Relaxed structures from a DFT study of the reaction Ge (adatom) + Sb (top layer) → Ge (top layer) + Sb (adatom) (incorporation of an adatom) on clean Si(001)-2×1, with its top layer of Sb

They can include metastable forms and reference structures, such as a clean host or a free molecule. Learned potentials proposed many of the starting structures, and made any amorphous part.

A slab (GeH32Sb16Si96), relaxed in r2SCAN+rVV10 with the first 64 atoms held:
145
Lattice="15.3748 0 0 0 15.3748 0 0 0 25" pbc="T T F"
H 1.922 0.789 6
H 5.766 0.789 6
H 9.609 0.789 6
H 13.453 0.789 6
H 1.922 3.055 6
H 5.766 3.055 6
H 9.609 3.055 6
H 13.453 3.055 6
H 1.922 4.633 6
H 5.766 4.633 6
H 9.609 4.633 6
H 13.453 4.633 6
H 1.922 6.899 6
H 5.766 6.899 6
H 9.609 6.899 6
H 13.453 6.899 6
H 1.922 8.476 6
H 5.766 8.476 6
H 9.609 8.476 6
H 13.453 8.476 6
H 1.922 10.742 6
H 5.766 10.742 6
H 9.609 10.742 6
H 13.453 10.742 6
H 1.922 12.32 6
H 5.766 12.32 6
H 9.609 12.32 6
H 13.453 12.32 6
H 1.922 14.586 6
H 5.766 14.586 6
H 9.609 14.586 6
H 13.453 14.586 6
Si 1.922 1.922 6.968
Si 5.766 1.922 6.968
Si 9.609 1.922 6.968
Si 13.453 1.922 6.968
Si 1.922 5.766 6.968
Si 5.766 5.766 6.968
Si 9.609 5.766 6.968
Si 13.453 5.766 6.968
Si 1.922 9.609 6.968
Si 5.766 9.609 6.968
Si 9.609 9.609 6.968
Si 13.453 9.609 6.968
Si 1.922 13.453 6.968
Si 5.766 13.453 6.968
Si 9.609 13.453 6.968
Si 13.453 13.453 6.968
Si 0 1.922 8.327
Si 3.844 1.922 8.327
Si 7.687 1.922 8.327
Si 11.531 1.922 8.327
Si 0 5.766 8.327
Si 3.844 5.766 8.327
Si 7.687 5.766 8.327
Si 11.531 5.766 8.327
Si 0 9.609 8.327
Si 3.844 9.609 8.327
Si 7.687 9.609 8.327
Si 11.531 9.609 8.327
Si 0 13.453 8.327
Si 3.844 13.453 8.327
Si 7.687 13.453 8.327
Si 11.531 13.453 8.327
Si 3.873 0.001 9.687
Si 7.658 0.001 9.686
Si 11.559 -0.001 9.684
Si 15.346 -0.001 9.683
Si 3.857 3.848 9.692
Si 7.674 3.848 9.693
Si 11.542 3.839 9.672
Si 15.363 3.839 9.672
Si 3.872 7.686 9.688
Si 7.66 7.685 9.689
Si 11.559 7.689 9.681
Si 15.348 7.689 9.681
Si 3.856 11.528 9.692
Si 7.676 11.528 9.692
Si 11.541 11.535 9.674
Si 15.367 11.535 9.674
Si 1.921 0.001 10.971
Si 9.609 0.001 10.972
Si 13.453 3.797 11.045
Si 1.911 3.871 11.007
Si 9.62 3.87 11.007
Si 1.921 7.693 10.977
Si 9.612 7.693 10.977
Si 1.913 11.499 11.013
Si 9.619 11.499 11.011
Si 13.454 11.577 11.045
Si 5.766 0.004 11.123
Si 5.765 3.828 11.098
Si 5.766 7.684 11.12
Si 13.453 7.692 11.1
Si 5.766 11.549 11.092
Si 13.453 15.37 11.111
Si 1.917 1.926 12.295
Si 9.612 1.926 12.297
Si 1.88 5.811 12.343
Si 9.653 5.81 12.344
Si 1.919 13.45 12.293
Si 9.612 13.449 12.292
Si 13.452 5.696 12.401
Si 1.908 9.564 12.365
Si 9.626 9.565 12.363
Si 13.453 9.685 12.41
Si 5.765 1.927 12.526
Si 13.453 1.915 12.495
Si 5.765 5.733 12.495
Si 5.766 9.64 12.475
Si 5.766 13.454 12.516
Si 13.454 13.451 12.504
Si 0.097 1.925 13.738
Si 11.432 1.926 13.737
Si 11.535 5.774 13.742
Si 15.37 5.776 13.741
Si 0.006 9.602 13.742
Si 11.525 9.603 13.741
Si 0.106 13.446 13.745
Si 11.426 13.445 13.743
Si 3.732 13.454 13.746
Si 7.8 13.455 13.746
Si 3.727 1.927 13.754
Si 7.802 1.929 13.756
Si 3.742 5.745 13.756
Si 7.789 5.745 13.755
Si 3.785 9.628 13.753
Si 7.748 9.63 13.751
Sb 0.435 0.001 15.426
Sb 3.384 0 15.433
Sb 8.147 0 15.432
Sb 11.095 0.001 15.424
Sb 0.394 3.855 15.419
Sb 11.14 3.854 15.42
Sb 3.491 7.709 15.419
Sb 8.054 7.711 15.413
Sb 11.963 7.69 15.419
Sb 14.94 7.689 15.42
Sb 0.44 11.515 15.426
Sb 3.389 11.538 15.438
Sb 8.15 11.539 15.439
Sb 11.098 11.516 15.427
Sb 3.343 3.844 15.45
Sb 8.192 3.845 15.452
Ge 5.774 6.438 15.931

A slab (GeH32Sb16Si96), relaxed in r2SCAN+rVV10 with the first 64 atoms held:
145
Lattice="15.3748 0 0 0 15.3748 0 0 0 25" pbc="T T F"
H 1.922 0.789 6
H 5.766 0.789 6
H 9.609 0.789 6
H 13.453 0.789 6
H 1.922 3.055 6
H 5.766 3.055 6
H 9.609 3.055 6
H 13.453 3.055 6
H 1.922 4.633 6
H 5.766 4.633 6
H 9.609 4.633 6
H 13.453 4.633 6
H 1.922 6.899 6
H 5.766 6.899 6
H 9.609 6.899 6
H 13.453 6.899 6
H 1.922 8.476 6
H 5.766 8.476 6
H 9.609 8.476 6
H 13.453 8.476 6
H 1.922 10.742 6
H 5.766 10.742 6
H 9.609 10.742 6
H 13.453 10.742 6
H 1.922 12.32 6
H 5.766 12.32 6
H 9.609 12.32 6
H 13.453 12.32 6
H 1.922 14.586 6
H 5.766 14.586 6
H 9.609 14.586 6
H 13.453 14.586 6
Si 1.922 1.922 6.968
Si 5.766 1.922 6.968
Si 9.609 1.922 6.968
Si 13.453 1.922 6.968
Si 1.922 5.766 6.968
Si 5.766 5.766 6.968
Si 9.609 5.766 6.968
Si 13.453 5.766 6.968
Si 1.922 9.609 6.968
Si 5.766 9.609 6.968
Si 9.609 9.609 6.968
Si 13.453 9.609 6.968
Si 1.922 13.453 6.968
Si 5.766 13.453 6.968
Si 9.609 13.453 6.968
Si 13.453 13.453 6.968
Si 0 1.922 8.327
Si 3.844 1.922 8.327
Si 7.687 1.922 8.327
Si 11.531 1.922 8.327
Si 0 5.766 8.327
Si 3.844 5.766 8.327
Si 7.687 5.766 8.327
Si 11.531 5.766 8.327
Si 0 9.609 8.327
Si 3.844 9.609 8.327
Si 7.687 9.609 8.327
Si 11.531 9.609 8.327
Si 0 13.453 8.327
Si 3.844 13.453 8.327
Si 7.687 13.453 8.327
Si 11.531 13.453 8.327
Si 7.67 0.003 9.69
Si 11.549 0.003 9.691
Si 3.871 3.844 9.683
Si 7.659 3.846 9.688
Si 11.56 3.846 9.687
Si 15.348 3.844 9.683
Si 3.864 7.691 9.674
Si 7.673 7.682 9.693
Si 11.546 7.682 9.693
Si 15.355 7.691 9.674
Si 3.872 11.532 9.684
Si 7.658 11.531 9.683
Si 11.561 11.531 9.683
Si 15.347 11.531 9.684
Si 3.864 15.37 9.675
Si 15.354 15.37 9.674
Si 1.922 0.002 10.969
Si 9.609 0.028 11.011
Si 1.922 3.843 10.972
Si 9.609 3.851 10.978
Si 9.609 7.646 11.021
Si 1.922 7.686 10.971
Si 1.922 11.532 10.969
Si 9.609 11.531 10.967
Si 5.763 3.843 11.115
Si 13.456 3.843 11.115
Si 5.757 7.703 11.088
Si 13.462 7.703 11.088
Si 5.765 11.533 11.116
Si 13.454 11.533 11.116
Si 5.756 15.36 11.089
Si 13.462 15.361 11.09
Si 1.922 1.922 12.295
Si 9.609 1.968 12.344
Si 1.922 5.765 12.294
Si 1.922 9.609 12.289
Si 9.61 9.604 12.29
Si 1.922 13.454 12.289
Si 9.609 13.454 12.296
Si 9.61 5.713 12.385
Si 5.752 1.892 12.479
Si 13.466 1.892 12.48
Si 5.736 5.797 12.479
Si 13.483 5.796 12.478
Si 5.761 9.609 12.507
Si 13.458 9.61 12.507
Si 5.763 13.455 12.511
Si 13.456 13.456 12.511
Si 0.103 1.923 13.739
Si 3.741 1.922 13.738
Si 7.744 1.914 13.743
Si 11.473 1.914 13.744
Si 0.109 5.764 13.745
Si 3.735 5.764 13.745
Si 0.111 9.608 13.743
Si 3.734 9.608 13.744
Si 7.794 9.609 13.737
Si 11.426 9.609 13.737
Si 0.11 13.456 13.743
Si 3.733 13.456 13.743
Si 7.793 13.455 13.746
Si 11.425 13.456 13.746
Si 7.716 5.768 13.773
Si 11.503 5.768 13.773
Sb 0.446 0.004 15.425
Sb 3.397 0.004 15.425
Sb 8.136 0.005 15.431
Sb 11.081 0.005 15.431
Sb 0.43 3.841 15.426
Sb 3.415 3.84 15.425
Sb 7.352 3.81 15.421
Sb 11.858 3.81 15.424
Sb 0.446 7.686 15.427
Sb 3.397 7.686 15.427
Sb 0.447 11.532 15.425
Sb 3.398 11.532 15.424
Sb 8.135 11.527 15.427
Sb 11.086 11.528 15.426
Sb 8.14 7.7 15.46
Sb 11.081 7.7 15.459
Ge 9.604 4.86 16.398

A slab (GeH32Sb16Si96), relaxed in r2SCAN+rVV10 with the first 64 atoms held:
145
Lattice="15.3748 0 0 0 15.3748 0 0 0 25" pbc="T T F"
H 1.922 0.789 6
H 5.766 0.789 6
H 9.609 0.789 6
H 13.453 0.789 6
H 1.922 3.055 6
H 5.766 3.055 6
H 9.609 3.055 6
H 13.453 3.055 6
H 1.922 4.633 6
H 5.766 4.633 6
H 9.609 4.633 6
H 13.453 4.633 6
H 1.922 6.899 6
H 5.766 6.899 6
H 9.609 6.899 6
H 13.453 6.899 6
H 1.922 8.476 6
H 5.766 8.476 6
H 9.609 8.476 6
H 13.453 8.476 6
H 1.922 10.742 6
H 5.766 10.742 6
H 9.609 10.742 6
H 13.453 10.742 6
H 1.922 12.32 6
H 5.766 12.32 6
H 9.609 12.32 6
H 13.453 12.32 6
H 1.922 14.586 6
H 5.766 14.586 6
H 9.609 14.586 6
H 13.453 14.586 6
Si 1.922 1.922 6.968
Si 5.766 1.922 6.968
Si 9.609 1.922 6.968
Si 13.453 1.922 6.968
Si 1.922 5.766 6.968
Si 5.766 5.766 6.968
Si 9.609 5.766 6.968
Si 13.453 5.766 6.968
Si 1.922 9.609 6.968
Si 5.766 9.609 6.968
Si 9.609 9.609 6.968
Si 13.453 9.609 6.968
Si 1.922 13.453 6.968
Si 5.766 13.453 6.968
Si 9.609 13.453 6.968
Si 13.453 13.453 6.968
Si 0 1.922 8.327
Si 3.844 1.922 8.327
Si 7.687 1.922 8.327
Si 11.531 1.922 8.327
Si 0 5.766 8.327
Si 3.844 5.766 8.327
Si 7.687 5.766 8.327
Si 11.531 5.766 8.327
Si 0 9.609 8.327
Si 3.844 9.609 8.327
Si 7.687 9.609 8.327
Si 11.531 9.609 8.327
Si 0 13.453 8.327
Si 3.844 13.453 8.327
Si 7.687 13.453 8.327
Si 11.531 13.453 8.327
Si 3.871 -0.001 9.684
Si 7.659 -0.001 9.683
Si 11.56 0.001 9.686
Si 15.345 0.001 9.686
Si 3.855 3.839 9.672
Si 7.676 3.839 9.672
Si 11.544 3.847 9.692
Si 15.361 3.848 9.692
Si 3.871 7.689 9.681
Si 7.661 7.689 9.682
Si 11.559 7.686 9.688
Si 15.348 7.686 9.688
Si 3.853 11.535 9.675
Si 7.679 11.535 9.674
Si 11.543 11.528 9.692
Si 15.364 11.528 9.692
Si 1.922 0.001 10.972
Si 9.608 0.001 10.971
Si 5.765 3.797 11.045
Si 1.933 3.87 11.008
Si 9.598 3.871 11.008
Si 1.923 7.693 10.978
Si 9.608 7.693 10.978
Si 1.931 11.499 11.013
Si 9.6 11.5 11.014
Si 5.766 11.577 11.045
Si 13.453 0.005 11.122
Si 13.453 3.829 11.097
Si 5.766 7.691 11.1
Si 13.453 7.684 11.118
Si 13.453 11.55 11.092
Si 5.765 15.37 11.112
Si 1.925 1.926 12.298
Si 9.604 1.926 12.297
Si 1.963 5.809 12.345
Si 9.569 5.81 12.345
Si 1.925 13.45 12.295
Si 9.606 13.45 12.295
Si 5.765 5.696 12.403
Si 1.937 9.565 12.366
Si 9.595 9.565 12.366
Si 5.766 9.685 12.41
Si 5.765 1.916 12.496
Si 13.453 1.927 12.524
Si 13.453 5.734 12.494
Si 13.453 9.64 12.473
Si 5.765 13.451 12.505
Si 13.453 13.455 12.515
Si 3.746 1.926 13.74
Si 7.784 1.926 13.74
Si 3.846 5.773 13.742
Si 7.685 5.774 13.74
Si 3.837 9.604 13.743
Si 7.694 9.604 13.743
Si 3.738 13.444 13.745
Si 7.792 13.445 13.746
Si 0.111 13.455 13.747
Si 11.42 13.455 13.746
Si 0.113 1.929 13.757
Si 11.416 1.928 13.755
Si 0.098 5.745 13.757
Si 11.434 5.746 13.757
Si 0.057 9.629 13.753
Si 11.473 9.63 13.753
Sb 0.458 0.001 15.432
Sb 3.409 0 15.424
Sb 8.123 0.001 15.425
Sb 11.074 0.001 15.432
Sb 3.446 3.855 15.42
Sb 8.083 3.855 15.42
Sb 0.363 7.71 15.418
Sb 4.277 7.689 15.42
Sb 7.254 7.689 15.42
Sb 11.17 7.71 15.418
Sb 0.454 11.539 15.438
Sb 3.404 11.516 15.428
Sb 8.127 11.516 15.427
Sb 11.077 11.539 15.437
Sb 0.497 3.844 15.453
Sb 11.033 3.843 15.451
Ge 13.453 6.46 15.972

A slab (GeH32Sb16Si96), relaxed in r2SCAN+rVV10 with the first 64 atoms held:
145
Lattice="15.3748 0 0 0 15.3748 0 0 0 25" pbc="T T F"
H 1.922 0.789 6
H 5.766 0.789 6
H 9.609 0.789 6
H 13.453 0.789 6
H 1.922 3.055 6
H 5.766 3.055 6
H 9.609 3.055 6
H 13.453 3.055 6
H 1.922 4.633 6
H 5.766 4.633 6
H 9.609 4.633 6
H 13.453 4.633 6
H 1.922 6.899 6
H 5.766 6.899 6
H 9.609 6.899 6
H 13.453 6.899 6
H 1.922 8.476 6
H 5.766 8.476 6
H 9.609 8.476 6
H 13.453 8.476 6
H 1.922 10.742 6
H 5.766 10.742 6
H 9.609 10.742 6
H 13.453 10.742 6
H 1.922 12.32 6
H 5.766 12.32 6
H 9.609 12.32 6
H 13.453 12.32 6
H 1.922 14.586 6
H 5.766 14.586 6
H 9.609 14.586 6
H 13.453 14.586 6
Si 1.922 1.922 6.968
Si 5.766 1.922 6.968
Si 9.609 1.922 6.968
Si 13.453 1.922 6.968
Si 1.922 5.766 6.968
Si 5.766 5.766 6.968
Si 9.609 5.766 6.968
Si 13.453 5.766 6.968
Si 1.922 9.609 6.968
Si 5.766 9.609 6.968
Si 9.609 9.609 6.968
Si 13.453 9.609 6.968
Si 1.922 13.453 6.968
Si 5.766 13.453 6.968
Si 9.609 13.453 6.968
Si 13.453 13.453 6.968
Si 0 1.922 8.327
Si 3.844 1.922 8.327
Si 7.687 1.922 8.327
Si 11.531 1.922 8.327
Si 0 5.766 8.327
Si 3.844 5.766 8.327
Si 7.687 5.766 8.327
Si 11.531 5.766 8.327
Si 0 9.609 8.327
Si 3.844 9.609 8.327
Si 7.687 9.609 8.327
Si 11.531 9.609 8.327
Si 0 13.453 8.327
Si 3.844 13.453 8.327
Si 7.687 13.453 8.327
Si 11.531 13.453 8.327
Si 3.872 0.001 9.684
Si 7.658 0 9.683
Si 11.561 0 9.683
Si 15.347 0 9.684
Si 3.864 3.839 9.675
Si 7.67 3.846 9.691
Si 11.549 3.846 9.691
Si 15.354 3.839 9.674
Si 3.871 7.688 9.683
Si 7.658 7.689 9.688
Si 11.56 7.689 9.687
Si 15.348 7.688 9.683
Si 3.864 11.535 9.674
Si 7.672 11.526 9.693
Si 11.546 11.526 9.693
Si 15.355 11.535 9.674
Si 1.922 0.001 10.969
Si 9.609 -0.001 10.967
Si 1.921 3.846 10.969
Si 9.609 3.871 11.011
Si 1.922 7.687 10.972
Si 9.609 7.695 10.978
Si 1.922 11.53 10.971
Si 9.609 11.489 11.021
Si 5.765 0.002 11.116
Si 13.454 0.002 11.115
Si 5.756 3.83 11.089
Si 13.462 3.829 11.09
Si 5.763 7.687 11.115
Si 13.456 7.686 11.115
Si 5.756 11.547 11.088
Si 13.462 11.547 11.088
Si 1.922 1.923 12.289
Si 9.609 1.922 12.297
Si 1.922 5.766 12.295
Si 9.609 5.812 12.345
Si 1.922 9.609 12.294
Si 9.61 13.447 12.29
Si 1.922 13.453 12.289
Si 9.61 9.557 12.385
Si 5.763 1.924 12.511
Si 13.456 1.924 12.511
Si 5.752 5.736 12.48
Si 13.466 5.736 12.48
Si 5.736 9.641 12.478
Si 13.483 9.64 12.478
Si 5.761 13.453 12.507
Si 13.458 13.453 12.507
Si 0.11 1.925 13.743
Si 3.733 1.925 13.743
Si 7.793 1.924 13.746
Si 11.425 1.924 13.746
Si 0.102 5.767 13.739
Si 3.741 5.766 13.738
Si 7.745 5.757 13.744
Si 11.474 5.757 13.744
Si 0.109 9.608 13.745
Si 3.735 9.607 13.745
Si 0.111 13.452 13.743
Si 3.734 13.452 13.743
Si 7.793 13.452 13.737
Si 11.426 13.452 13.737
Si 7.716 9.611 13.773
Si 11.503 9.61 13.772
Sb 0.446 0.001 15.425
Sb 3.398 0.001 15.425
Sb 0.446 3.848 15.425
Sb 3.397 3.848 15.425
Sb 8.137 3.848 15.431
Sb 11.082 3.848 15.431
Sb 0.428 7.685 15.426
Sb 3.415 7.684 15.426
Sb 7.352 7.654 15.421
Sb 11.861 7.654 15.423
Sb 0.447 11.53 15.427
Sb 3.397 11.53 15.427
Sb 8.134 15.37 15.427
Sb 11.085 15.371 15.427
Sb 8.141 11.543 15.46
Sb 11.081 11.543 15.459
Ge 9.606 8.703 16.399

A slab (GeH32Sb16Si96), relaxed in r2SCAN+rVV10 with the first 64 atoms held:
145
Lattice="15.3748 0 0 0 15.3748 0 0 0 25" pbc="T T F"
H 1.922 0.789 6
H 5.766 0.789 6
H 9.609 0.789 6
H 13.453 0.789 6
H 1.922 3.055 6
H 5.766 3.055 6
H 9.609 3.055 6
H 13.453 3.055 6
H 1.922 4.633 6
H 5.766 4.633 6
H 9.609 4.633 6
H 13.453 4.633 6
H 1.922 6.899 6
H 5.766 6.899 6
H 9.609 6.899 6
H 13.453 6.899 6
H 1.922 8.476 6
H 5.766 8.476 6
H 9.609 8.476 6
H 13.453 8.476 6
H 1.922 10.742 6
H 5.766 10.742 6
H 9.609 10.742 6
H 13.453 10.742 6
H 1.922 12.32 6
H 5.766 12.32 6
H 9.609 12.32 6
H 13.453 12.32 6
H 1.922 14.586 6
H 5.766 14.586 6
H 9.609 14.586 6
H 13.453 14.586 6
Si 1.922 1.922 6.968
Si 5.766 1.922 6.968
Si 9.609 1.922 6.968
Si 13.453 1.922 6.968
Si 1.922 5.766 6.968
Si 5.766 5.766 6.968
Si 9.609 5.766 6.968
Si 13.453 5.766 6.968
Si 1.922 9.609 6.968
Si 5.766 9.609 6.968
Si 9.609 9.609 6.968
Si 13.453 9.609 6.968
Si 1.922 13.453 6.968
Si 5.766 13.453 6.968
Si 9.609 13.453 6.968
Si 13.453 13.453 6.968
Si 0 1.922 8.327
Si 3.844 1.922 8.327
Si 7.687 1.922 8.327
Si 11.531 1.922 8.327
Si 0 5.766 8.327
Si 3.844 5.766 8.327
Si 7.687 5.766 8.327
Si 11.531 5.766 8.327
Si 0 9.609 8.327
Si 3.844 9.609 8.327
Si 7.687 9.609 8.327
Si 11.531 9.609 8.327
Si 0 13.453 8.327
Si 3.844 13.453 8.327
Si 7.687 13.453 8.327
Si 11.531 13.453 8.327
Si 7.674 0.004 9.696
Si 11.546 0.003 9.695
Si 3.867 3.842 9.679
Si 7.657 3.844 9.687
Si 11.562 3.845 9.688
Si 15.349 3.843 9.68
Si 3.862 7.692 9.673
Si 7.675 7.683 9.692
Si 11.55 7.684 9.691
Si 15.354 7.692 9.674
Si 3.864 11.534 9.679
Si 7.656 11.532 9.684
Si 11.563 11.531 9.686
Si 15.339 11.529 9.687
Si 3.871 15.371 9.679
Si 15.358 15.368 9.671
Si 1.925 0.002 10.969
Si 9.609 0.037 11.027
Si 1.921 3.84 10.97
Si 9.607 3.834 10.978
Si 9.614 7.65 11.019
Si 1.921 7.683 10.97
Si 1.917 11.533 10.968
Si 9.608 11.553 10.969
Si 5.756 3.835 11.106
Si 13.462 3.837 11.109
Si 5.758 7.699 11.082
Si 13.464 7.698 11.09
Si 5.756 11.55 11.106
Si 13.448 11.526 11.129
Si 5.764 15.365 11.1
Si 13.468 15.352 11.081
Si 1.927 1.921 12.296
Si 1.92 5.761 12.292
Si 1.915 9.609 12.284
Si 9.632 9.617 12.287
Si 1.921 13.455 12.289
Si 9.611 13.465 12.316
Si 9.617 1.974 12.38
Si 9.634 5.71 12.372
Si 5.764 1.9 12.492
Si 13.478 1.881 12.465
Si 5.726 5.788 12.462
Si 13.474 5.789 12.471
Si 5.727 9.618 12.479
Si 13.452 9.596 12.524
Si 5.769 13.458 12.521
Si 13.453 13.455 12.515
Si 0.106 1.92 13.734
Si 3.747 1.924 13.738
Si 7.696 5.689 13.747
Si 0.103 5.758 13.737
Si 3.733 5.757 13.74
Si 0.111 9.606 13.747
Si 3.72 9.611 13.745
Si 7.753 9.712 13.699
Si 0.11 13.457 13.742
Si 3.733 13.458 13.743
Si 11.512 1.926 13.753
Si 7.744 1.963 13.783
Si 11.515 5.717 13.777
Si 11.426 9.589 13.78
Si 7.795 13.488 13.773
Si 11.431 13.485 13.764
Ge 8.454 7.696 14.665
Sb 0.448 0.005 15.425
Sb 3.399 0.006 15.426
Sb 0.426 3.838 15.424
Sb 3.417 3.839 15.425
Sb 11.956 3.809 15.437
Sb 0.454 7.678 15.422
Sb 3.4 7.681 15.421
Sb 0.443 11.533 15.425
Sb 3.393 11.535 15.426
Sb 11.107 11.54 15.438
Sb 8.158 0.045 15.473
Sb 11.086 0.04 15.465
Sb 7.406 3.839 15.526
Sb 10.998 7.628 15.46
Sb 8.156 11.548 15.46
Sb 9.714 3.754 17.095

A slab (GeH32Sb16Si96), relaxed in r2SCAN+rVV10 with the first 64 atoms held:
145
Lattice="15.3748 0 0 0 15.3748 0 0 0 25" pbc="T T F"
H 1.922 0.789 6
H 5.766 0.789 6
H 9.609 0.789 6
H 13.453 0.789 6
H 1.922 3.055 6
H 5.766 3.055 6
H 9.609 3.055 6
H 13.453 3.055 6
H 1.922 4.633 6
H 5.766 4.633 6
H 9.609 4.633 6
H 13.453 4.633 6
H 1.922 6.899 6
H 5.766 6.899 6
H 9.609 6.899 6
H 13.453 6.899 6
H 1.922 8.476 6
H 5.766 8.476 6
H 9.609 8.476 6
H 13.453 8.476 6
H 1.922 10.742 6
H 5.766 10.742 6
H 9.609 10.742 6
H 13.453 10.742 6
H 1.922 12.32 6
H 5.766 12.32 6
H 9.609 12.32 6
H 13.453 12.32 6
H 1.922 14.586 6
H 5.766 14.586 6
H 9.609 14.586 6
H 13.453 14.586 6
Si 1.922 1.922 6.968
Si 5.766 1.922 6.968
Si 9.609 1.922 6.968
Si 13.453 1.922 6.968
Si 1.922 5.766 6.968
Si 5.766 5.766 6.968
Si 9.609 5.766 6.968
Si 13.453 5.766 6.968
Si 1.922 9.609 6.968
Si 5.766 9.609 6.968
Si 9.609 9.609 6.968
Si 13.453 9.609 6.968
Si 1.922 13.453 6.968
Si 5.766 13.453 6.968
Si 9.609 13.453 6.968
Si 13.453 13.453 6.968
Si 0 1.922 8.327
Si 3.844 1.922 8.327
Si 7.687 1.922 8.327
Si 11.531 1.922 8.327
Si 0 5.766 8.327
Si 3.844 5.766 8.327
Si 7.687 5.766 8.327
Si 11.531 5.766 8.327
Si 0 9.609 8.327
Si 3.844 9.609 8.327
Si 7.687 9.609 8.327
Si 11.531 9.609 8.327
Si 0 13.453 8.327
Si 3.844 13.453 8.327
Si 7.687 13.453 8.327
Si 11.531 13.453 8.327
Si 7.672 0.004 9.694
Si 11.545 0.004 9.694
Si 3.868 3.843 9.68
Si 7.656 3.843 9.684
Si 11.564 3.843 9.683
Si 15.349 3.844 9.681
Si 3.864 7.692 9.674
Si 7.674 7.684 9.693
Si 11.544 7.684 9.694
Si 15.354 7.692 9.674
Si 3.872 11.532 9.684
Si 7.659 11.531 9.686
Si 11.561 11.531 9.685
Si 15.344 11.531 9.685
Si 3.866 15.37 9.676
Si 15.355 15.37 9.673
Si 1.922 0.001 10.969
Si 9.607 0.035 11.024
Si 1.921 3.843 10.969
Si 9.61 3.838 10.966
Si 1.922 7.687 10.969
Si 9.607 7.655 11.025
Si 1.921 11.532 10.969
Si 9.611 11.538 10.974
Si 5.758 3.841 11.108
Si 13.459 3.844 11.11
Si 5.758 7.704 11.087
Si 13.462 7.705 11.087
Si 5.765 11.534 11.117
Si 13.452 11.53 11.12
Si 5.759 15.357 11.092
Si 13.463 15.355 11.086
Si 1.922 1.922 12.292
Si 1.921 5.765 12.291
Si 1.921 9.609 12.288
Si 9.612 9.613 12.302
Si 1.922 13.453 12.289
Si 9.608 13.459 12.307
Si 9.608 1.98 12.365
Si 9.612 5.703 12.357
Si 5.747 1.893 12.476
Si 13.476 1.889 12.47
Si 5.742 5.792 12.469
Si 13.473 5.797 12.473
Si 5.758 9.609 12.507
Si 13.455 9.606 12.515
Si 5.766 13.453 12.517
Si 13.455 13.455 12.513
Si 0.105 1.921 13.737
Si 3.739 1.921 13.737
Si 11.493 1.92 13.746
Si 0.105 5.766 13.736
Si 3.738 5.766 13.736
Si 7.722 5.753 13.746
Si 11.492 5.766 13.748
Si 0.111 9.607 13.744
Si 3.731 9.608 13.743
Si 7.781 9.622 13.749
Si 0.11 13.455 13.744
Si 3.733 13.455 13.744
Si 7.729 1.933 13.757
Si 11.429 9.598 13.756
Si 7.794 13.452 13.763
Si 11.427 13.461 13.755
Ge 8.326 7.676 15.006
Sb 0.446 0.004 15.425
Sb 3.398 0.004 15.425
Sb 8.139 0.017 15.442
Sb 11.08 0.017 15.441
Sb 0.431 3.844 15.419
Sb 3.413 3.844 15.419
Sb 11.962 3.842 15.387
Sb 7.286 3.854 15.42
Sb 0.449 7.683 15.424
Sb 3.397 7.684 15.423
Sb 11.02 7.667 15.435
Sb 0.445 11.531 15.425
Sb 3.395 11.531 15.426
Sb 11.097 11.53 15.435
Sb 8.144 11.524 15.453
Sb 9.636 3.748 17.002
